Relaxed surfaces of ScIn2Tl3Se6 (C2/m)

Miller indices refer to the conventional cell with roughly a = 20.8 Å, b = 4.0 Å, c = 8.9 Å, beta = 121.0°. A slab's termination, or an adsorbate's site, needn't be the most stable one. Unless it was free, the lattice is the bulk crystal's, which may come from another functional.

A (100) slab (4 In, 2 Sc, 12 Se and 6 Tl atoms), relaxed in r2SCAN+rVV10:
24
Lattice="3.9815 0 0 0 8.9268 0 0 0 30.171" pbc="T T F"
Se 0 6.931 7.433
Tl 1.991 4.23 7.496
Se 0 1.656 7.778
In 1.991 8.649 8.006
Sc 0 1.845 10.491
Se 1.991 3.708 10.601
Tl 0 6.255 10.56
Se 1.991 8.883 10.671
Se 0 1.817 13.256
In 1.991 3.643 13.552
Tl 1.991 8.08 13.734
Se 0 5.545 13.812
Tl 0 0.863 16.437
Se 1.991 3.398 16.359
In 0 5.3 16.619
Se 1.991 7.126 16.915
Se 0 0.06 19.5
Tl 1.991 2.688 19.611
Se 0 5.235 19.57
Sc 1.991 7.098 19.68
In 0 0.294 22.165
Se 1.991 7.287 22.393
Se 1.991 2.012 22.738
Tl 0 4.713 22.675

A (001) slab (8 In, 4 Sc, 24 Se and 12 Tl atoms), relaxed in r2SCAN+rVV10:
48
Lattice="7.9631 0 0 1.9908 10.4096 0 0 0 30.2056" pbc="T T F"
Tl 7.961 2.39 7.802
Tl 3.988 9.126 7.813
Tl 7.956 9.142 7.797
Se 1.99 1.074 9.698
Se 5.974 1.079 9.706
Se 3.979 4.632 9.75
Se 7.963 4.64 9.755
Se 1.975 8.084 9.78
Se 5.987 8.093 9.774
Sc 0.005 0.008 11.244
In 2.009 3.532 11.229
In 5.952 3.527 11.22
In 3.977 6.835 11.311
Sc 5.967 10.401 11.267
In 7.967 6.924 11.38
Se 7.969 2.299 12.725
Se 3.986 9.263 12.744
Se 3.976 2.282 12.751
Se 7.959 9.312 12.786
Se 1.979 5.791 12.876
Se 5.984 5.791 12.86
Tl 1.983 1.195 14.985
Tl 5.979 1.242 15.04
Tl 2.002 8.113 15.114
Tl 5.961 8.11 15.092
Tl 3.99 4.619 15.221
Tl 7.956 4.572 15.166
Se 3.994 0.022 17.33
Se 7.951 0.023 17.345
Se 7.968 6.912 17.42
Se 1.997 3.532 17.455
Se 5.967 3.515 17.48
Se 3.977 6.961 17.462
In 7.959 9.299 18.826
Sc 1.996 5.822 18.938
In 3.986 9.388 18.895
In 3.963 2.282 18.977
In 7.983 2.287 18.986
Sc 5.967 5.805 18.962
Se 1.977 8.13 20.431
Se 5.988 8.139 20.425
Se 1.993 1.182 20.456
Se 5.972 1.174 20.451
Se 3.983 4.739 20.508
Se 7.961 4.735 20.5
Tl 5.975 3.424 22.403
Tl 3.975 7.097 22.393
Tl 7.97 7.081 22.408

A (31-2) slab (8 In, 4 Sc, 24 Se and 12 Tl atoms), relaxed in r2SCAN+rVV10:
48
Lattice="9.8147 0 0 4.86 10.9307 0 0 0 24.2145" pbc="T T F"
Se 7.365 1.066 7.276
Se 5.517 4.696 7.335
Se 3.912 8.432 7.413
Tl 3.875 1.728 7.64
Tl 12.054 5.4 7.625
Tl 10.463 9.056 7.575
Se 8.867 6.144 7.818
Se 7.281 9.791 7.833
Se 10.663 2.536 7.924
In 7.903 3.569 7.954
In 6.233 7.194 7.978
Sc 14.576 10.919 7.967
Tl 6.541 0.744 10.372
Tl 4.868 4.355 10.457
Tl 13.063 8.044 10.477
Sc 10.606 2.564 10.616
Se 8.03 3.575 10.618
In 8.969 6.187 10.583
Se 6.363 7.227 10.649
In 7.318 9.827 10.591
Se 14.488 10.913 10.55
Se 3.285 1.479 10.796
Se 11.508 5.109 10.791
Se 9.856 8.763 10.757
Se 10.544 2.515 13.424
Se 8.952 6.146 13.419
Se 7.242 9.793 13.457
Se 5.875 0.397 13.566
In 3.268 1.438 13.631
Se 4.207 4.05 13.596
Sc 11.447 5.06 13.599
In 9.78 8.728 13.624
Se 12.425 7.642 13.664
Tl 13.849 10.512 13.737
Tl 7.37 3.269 13.757
Tl 5.696 6.881 13.843
In 6.005 0.43 16.236
Sc 12.337 7.636 16.247
In 4.334 4.055 16.261
Se 11.389 5.089 16.291
Se 3.37 1.481 16.396
Se 9.816 8.764 16.381
Tl 9.998 2.225 16.59
Tl 8.363 5.896 16.575
Tl 6.635 9.499 16.64
Se 13.186 10.124 16.801
Se 6.721 2.928 16.879
Se 4.873 6.558 16.938

A (201) slab (12 In, 6 Sc, 36 Se and 18 Tl atoms), relaxed in r2SCAN+rVV10:
72
Lattice="7.9631 0 0 1.9908 16.8443 0 0 0 29.1209" pbc="T T F"
Se 1.993 15.269 7.527
Se 5.974 15.289 7.54
Tl 3.984 3.456 7.597
In 3.986 13.848 8.66
In 7.962 13.849 8.657
Se 1.992 1.681 8.926
Se 5.975 1.68 8.924
Se 1.991 11.994 9.216
Se 5.976 11.998 9.202
Tl 1.98 6.838 9.362
Tl 5.989 6.84 9.365
Sc 3.983 0.001 9.744
Sc 1.994 16.813 9.727
Se 3.983 4.877 10.456
Se 7.966 4.885 10.502
Tl 3.982 9.994 10.467
Tl 7.966 10.005 10.528
Se 3.977 15.315 10.893
Se 7.973 15.317 10.894
In 1.986 3.017 11.29
In 5.981 3.016 11.289
Se 7.965 1.388 12.141
Se 3.984 1.399 12.165
Se 2 7.854 12.229
Se 5.964 7.854 12.231
Tl 1.991 13.11 12.182
Tl 5.977 13.105 12.182
In 7.963 6.124 13.019
In 3.982 6.16 13.111
Se 3.983 10.901 13.613
Se 7.962 10.918 13.643
Se 1.999 4.398 13.743
Se 5.964 4.398 13.74
Tl 3.984 16.244 13.864
Tl 7.966 16.253 13.854
Sc 1.982 9.274 14.56
Sc 5.981 9.273 14.561
Tl 3.979 2.303 15.257
Tl 7.96 2.294 15.267
Se 1.999 14.149 15.381
Se 5.964 14.148 15.378
Se 3.98 7.646 15.508
Se 7.964 7.629 15.478
In 3.981 12.387 16.01
In 7.963 12.423 16.102
Tl 1.987 5.442 16.939
Tl 5.972 5.437 16.939
Se 1.999 10.693 16.89
Se 5.963 10.693 16.892
Se 1.988 0.303 16.956
Se 5.971 0.315 16.98
In 1.982 15.531 17.832
In 5.977 15.53 17.831
Se 3.986 3.231 18.228
Se 7.954 3.23 18.227
Tl 7.96 8.542 18.593
Se 7.96 13.661 18.619
Tl 3.981 8.553 18.653
Se 3.98 13.67 18.665
Sc 1.989 1.701 19.377
Sc 5.969 1.734 19.394
Tl 1.974 11.707 19.756
Tl 5.983 11.709 19.759
Se 1.988 6.548 19.919
Se 5.972 6.552 19.904
Se 3.98 0.021 20.195
Se 7.961 0.022 20.197
In 3.977 4.699 20.461
In 7.964 4.697 20.464
Tl 3.979 15.091 21.524
Se 1.989 3.257 21.581
Se 5.97 3.278 21.593
